Relaxed structures: Pm-3m NiAl(110) on Pnma SrSnO3(001)

4 cells of NiAl(110) on 1 of SrSnO3(001), with [001] along [100]; the film is strained by +0.1% and +0.0% in the plane and +0.1% along its normal. The learned potential PET-MAD placed the film on the substrate, for up to three pairs of terminations. DFT then relaxed up to 6 Å on each side of the interface, with the rest of the substrate held and the rest of the film rigid, and the same atoms of each slab alone.

The strained slab of Pm-3m NiAl(110) alone (24 Al and 24 Ni atoms), relaxed in r2SCAN+rVV10:
48
Lattice="5.7189 0 0 0 8.081 0 0 0 24" pbc="T T F"
Al 1.839 2.425 6.839
Al 4.698 2.425 6.839
Al 1.839 6.465 6.839
Al 4.698 6.465 6.839
Ni 0.409 0.405 7.045
Ni 3.268 0.405 7.045
Ni 0.409 4.445 7.045
Ni 3.268 4.445 7.045
Al 1.839 0.404 8.948
Al 4.698 0.404 8.948
Al 1.839 4.445 8.948
Al 4.698 4.445 8.948
Ni 0.409 2.425 8.964
Ni 3.269 2.425 8.964
Ni 0.409 6.465 8.964
Ni 3.269 6.465 8.964
Ni 0.409 0.404 10.961
Ni 3.269 0.404 10.961
Al 1.839 2.425 10.978
Al 4.699 2.425 10.978
Ni 0.409 4.445 10.961
Ni 3.269 4.445 10.961
Al 1.839 6.465 10.978
Al 4.699 6.465 10.978
Al 1.839 0.405 13.002
Al 4.698 0.405 13.002
Ni 0.41 2.425 13.011
Ni 3.269 2.425 13.011
Al 1.839 4.445 13.002
Al 4.698 4.445 13.002
Ni 0.41 6.465 13.011
Ni 3.269 6.465 13.011
Ni 0.408 0.404 14.979
Ni 3.268 0.404 14.979
Al 1.838 2.425 15.033
Al 4.698 2.425 15.033
Ni 0.408 4.445 14.979
Ni 3.268 4.445 14.979
Al 1.838 6.465 15.033
Al 4.698 6.465 15.033
Ni 0.409 2.427 16.955
Ni 3.269 2.427 16.955
Ni 0.409 6.468 16.955
Ni 3.269 6.468 16.955
Al 1.839 0.408 17.093
Al 4.698 0.408 17.093
Al 1.839 4.449 17.093
Al 4.698 4.449 17.093

The interface (24 Al, 24 Ni, 42 O, 14 Sn and 14 Sr atoms), relaxed in r2SCAN+rVV10:
118
Lattice="5.7189 0 0 0 8.081 0 0 0 44.8" pbc="T T F"
O 3.877 4.15 6.83
O 1.741 7.946 6.932
O 0.167 2.074 7.596
Sr 2.769 2.086 7.728
Sr 2.857 6.077 7.923
Sn 5.439 4.011 8.02
Sn 0.165 0.056 8.06
O 5.6 6.061 8.266
O 4.072 0.272 9.041
O 1.373 3.887 9.33
O 4.222 3.526 9.505
O 1.148 0.187 9.802
O 2.856 6.059 10.451
Sn 2.881 0.006 10.834
Sn 2.849 4.03 10.848
Sr 5.653 2.052 10.868
Sr 0.142 6.07 10.876
O 2.812 2.007 11.259
O 4.475 4.323 12.094
O 4.475 7.799 12.094
O 1.615 4.323 12.469
O 1.615 7.799 12.469
O 0.071 2.02 13.331
Sn 0 0 13.711
Sr 2.712 2.02 13.74
Sn 0 4.04 13.711
Sr 3.007 6.061 13.682
O 5.648 6.061 14.091
O 4.103 0.282 14.953
O 4.103 3.758 14.953
O 1.244 0.282 15.328
O 1.244 3.758 15.328
O 2.789 6.061 16.19
Sr 5.571 2.02 16.541
Sn 2.859 0 16.57
Sn 2.859 4.04 16.57
Sr 0.148 6.061 16.599
O 2.93 2.02 16.951
O 4.475 4.323 17.812
O 4.475 7.799 17.812
O 1.615 4.323 18.187
O 1.615 7.799 18.187
O 0.071 2.02 19.049
Sn 0 0 19.429
Sn 0 4.04 19.429
Sr 3.007 6.061 19.4
Sr 2.712 2.02 19.458
O 5.648 6.061 19.81
O 4.103 0.282 20.671
O 4.103 3.758 20.671
O 1.257 0.239 21.014
O 1.226 3.801 21.055
O 2.878 6.053 21.965
Sr 5.591 1.97 22.23
Sn 2.857 0.011 22.268
Sn 2.847 4.046 22.271
Sr 0.087 6.066 22.359
O 2.867 2.032 22.545
O 4.444 7.878 23.578
O 4.36 4.189 23.712
O 1.513 7.797 23.809
O 1.542 4.378 23.906
O 0.167 1.985 24.607
Sr 3.007 6.203 24.808
Sr 2.864 2.186 24.934
Sn 0.07 0.051 25.348
Sn 0.075 3.915 25.296
O 5.308 6.019 25.691
O 3.925 0.561 26.36
O 3.123 4.816 26.727
Al 4.697 5.593 27.458
Al 4.64 1.471 27.802
Ni 0.312 3.514 27.849
Al 1.884 5.518 27.88
Ni 0.547 7.592 27.936
Al 1.731 1.518 27.971
Ni 3.206 3.377 28.031
Ni 3.249 7.561 28.028
Ni 0.31 5.56 29.679
Ni 0.332 1.538 29.906
Ni 3.245 1.56 29.866
Al 1.76 3.575 29.909
Al 4.669 3.569 29.894
Ni 3.274 5.598 29.873
Al 1.816 7.585 29.944
Al 4.694 7.596 29.891
Al 1.802 1.537 31.912
Al 4.652 1.537 31.924
Ni 0.368 3.545 31.919
Ni 3.225 3.565 31.895
Al 1.788 5.578 31.882
Al 4.679 5.577 31.895
Ni 0.371 7.601 31.936
Ni 3.239 7.592 31.92
Ni 0.372 1.534 33.946
Ni 3.231 1.534 33.946
Al 1.801 3.554 33.937
Al 4.66 3.554 33.937
Ni 0.372 5.574 33.946
Ni 3.231 5.574 33.946
Al 1.801 7.595 33.937
Al 4.66 7.595 33.937
Ni 0.37 3.554 35.913
Ni 3.23 3.554 35.913
Ni 0.37 7.595 35.913
Ni 3.23 7.595 35.913
Al 1.8 1.534 35.968
Al 4.66 1.534 35.968
Al 1.8 5.575 35.968
Al 4.66 5.575 35.968
Ni 0.371 1.536 37.89
Ni 3.231 1.536 37.89
Ni 0.371 5.577 37.89
Ni 3.231 5.577 37.89
Al 1.801 3.558 38.027
Al 4.66 3.558 38.027
Al 1.801 7.598 38.027
Al 4.66 7.598 38.027
